Relaxed structures: Sc2SbBi

Hydrostatic pressure was applied to Sc2SbBi. The atoms and the lattice relaxed at each pressure.

Sc2SbBi (P63/mmc), relaxed in vdW-DF3-opt1 (Quantum ESPRESSO):
{"group": "P6_3/mmc", "cell": {"a": 4.159, "c": 13.688}, "sites": [["Bi", "2c", "1/3", "2/3", 0.25], ["Sb", "2a", 0, 0, 0], ["Sc", "4f", "1/3", "2/3", 0.6194]]}

Sc2SbBi (P63/mmc), relaxed in optB86b-vdW (VASP):
{"group": "P6_3/mmc", "cell": {"a": 4.186, "c": 13.76}, "sites": [["Bi", "2c", "1/3", "2/3", 0.25], ["Sb", "2a", 0, 0, 0], ["Sc", "4f", "1/3", "2/3", 0.6194]]}

Sc2SbBi (P63/mmc), relaxed in LDA (SIESTA):
{"group": "P6_3/mmc", "cell": {"a": 4.123, "c": 13.577}, "sites": [["Bi", "2c", "1/3", "2/3", 0.25], ["Sb", "2a", 0, 0, 0], ["Sc", "4f", "1/3", "2/3", 0.6191]]}

Sc2SbBi (P63/mmc), at 1 GPa, relaxed in r2SCAN (our DFT code):
{"group": "P6_3/mmc", "cell": {"a": 4.187, "c": 13.762}, "sites": [["Bi", "2c", "1/3", "2/3", 0.25], ["Sb", "2a", 0, 0, 0], ["Sc", "4f", "1/3", "2/3", 0.6197]]}

Sc2SbBi (P63/mmc), at 1 GPa, relaxed in PBEsol (our DFT code):
{"group": "P6_3/mmc", "cell": {"a": 4.132, "c": 13.628}, "sites": [["Bi", "2c", "1/3", "2/3", 0.25], ["Sb", "2a", 0, 0, 0], ["Sc", "4f", "1/3", "2/3", 0.6193]]}

Sc2SbBi (P63/mmc), at 1 GPa, relaxed in vdW-DF3-opt1 (Quantum ESPRESSO):
{"group": "P6_3/mmc", "cell": {"a": 4.138, "c": 13.635}, "sites": [["Bi", "2c", "1/3", "2/3", 0.25], ["Sb", "2a", 0, 0, 0], ["Sc", "4f", "1/3", "2/3", 0.6194]]}

Sc2SbBi (P63/mmc), at 1 GPa, relaxed in r2SCAN+SOC (our DFT code):
{"group": "P6_3/mmc", "cell": {"a": 4.185, "c": 13.751}, "sites": [["Bi", "2c", "1/3", "2/3", 0.25], ["Sb", "2a", 0, 0, 0], ["Sc", "4f", "1/3", "2/3", 0.6195]]}

Sc2SbBi (P63/mmc), at 1 GPa, relaxed in HSE06 (our DFT code):
{"group": "P6_3/mmc", "cell": {"a": 4.178, "c": 13.738}, "sites": [["Bi", "2c", "1/3", "2/3", 0.25], ["Sb", "2a", 0, 0, 0], ["Sc", "4f", "1/3", "2/3", 0.6199]]}

Sc2SbBi (P63/mmc), at 2 GPa, relaxed in r2SCAN (our DFT code):
{"group": "P6_3/mmc", "cell": {"a": 4.167, "c": 13.709}, "sites": [["Bi", "2c", "1/3", "2/3", 0.25], ["Sb", "2a", 0, 0, 0], ["Sc", "4f", "1/3", "2/3", 0.6197]]}

Sc2SbBi (P63/mmc), at 2 GPa, relaxed in PBEsol (our DFT code):
{"group": "P6_3/mmc", "cell": {"a": 4.112, "c": 13.579}, "sites": [["Bi", "2c", "1/3", "2/3", 0.25], ["Sb", "2a", 0, 0, 0], ["Sc", "4f", "1/3", "2/3", 0.6193]]}

Sc2SbBi (P63/mmc), at 2 GPa, relaxed in vdW-DF3-opt1 (Quantum ESPRESSO):
{"group": "P6_3/mmc", "cell": {"a": 4.118, "c": 13.586}, "sites": [["Bi", "2c", "1/3", "2/3", 0.25], ["Sb", "2a", 0, 0, 0], ["Sc", "4f", "1/3", "2/3", 0.6194]]}

Sc2SbBi (P63/mmc), at 2 GPa, relaxed in r2SCAN+SOC (our DFT code):
{"group": "P6_3/mmc", "cell": {"a": 4.164, "c": 13.698}, "sites": [["Bi", "2c", "1/3", "2/3", 0.25], ["Sb", "2a", 0, 0, 0], ["Sc", "4f", "1/3", "2/3", 0.6195]]}

Sc2SbBi (P63/mmc), at 2 GPa, relaxed in HSE06 (our DFT code):
{"group": "P6_3/mmc", "cell": {"a": 4.158, "c": 13.685}, "sites": [["Bi", "2c", "1/3", "2/3", 0.25], ["Sb", "2a", 0, 0, 0], ["Sc", "4f", "1/3", "2/3", 0.6199]]}

Sc2SbBi (P63/mmc), at 4 GPa, relaxed in r2SCAN (our DFT code):
{"group": "P6_3/mmc", "cell": {"a": 4.128, "c": 13.614}, "sites": [["Bi", "2c", "1/3", "2/3", 0.25], ["Sb", "2a", 0, 0, 0], ["Sc", "4f", "1/3", "2/3", 0.6197]]}

Sc2SbBi (P63/mmc), at 4 GPa, relaxed in PBEsol (our DFT code):
{"group": "P6_3/mmc", "cell": {"a": 4.074, "c": 13.489}, "sites": [["Bi", "2c", "1/3", "2/3", 0.25], ["Sb", "2a", 0, 0, 0], ["Sc", "4f", "1/3", "2/3", 0.6193]]}

Sc2SbBi (P63/mmc), at 4 GPa, relaxed in vdW-DF3-opt1 (Quantum ESPRESSO):
{"group": "P6_3/mmc", "cell": {"a": 4.081, "c": 13.494}, "sites": [["Bi", "2c", "1/3", "2/3", 0.25], ["Sb", "2a", 0, 0, 0], ["Sc", "4f", "1/3", "2/3", 0.6194]]}

Sc2SbBi (P63/mmc), at 4 GPa, relaxed in optB86b-vdW (VASP):
{"group": "P6_3/mmc", "cell": {"a": 4.103, "c": 13.56}, "sites": [["Bi", "2c", "1/3", "2/3", 0.25], ["Sb", "2a", 0, 0, 0], ["Sc", "4f", "1/3", "2/3", 0.6194]]}

Sc2SbBi (P63/mmc), at 4 GPa, relaxed in r2SCAN+SOC (our DFT code):
{"group": "P6_3/mmc", "cell": {"a": 4.126, "c": 13.602}, "sites": [["Bi", "2c", "1/3", "2/3", 0.25], ["Sb", "2a", 0, 0, 0], ["Sc", "4f", "1/3", "2/3", 0.6196]]}

Sc2SbBi (P63/mmc), at 4 GPa, relaxed in HSE06 (our DFT code):
{"group": "P6_3/mmc", "cell": {"a": 4.12, "c": 13.589}, "sites": [["Bi", "2c", "1/3", "2/3", 0.25], ["Sb", "2a", 0, 0, 0], ["Sc", "4f", "1/3", "2/3", 0.6199]]}

Sc2SbBi (P63/mmc), at 4 GPa, relaxed in LDA (SIESTA):
{"group": "P6_3/mmc", "cell": {"a": 4.048, "c": 13.404}, "sites": [["Bi", "2c", "1/3", "2/3", 0.25], ["Sb", "2a", 0, 0, 0], ["Sc", "4f", "1/3", "2/3", 0.6191]]}
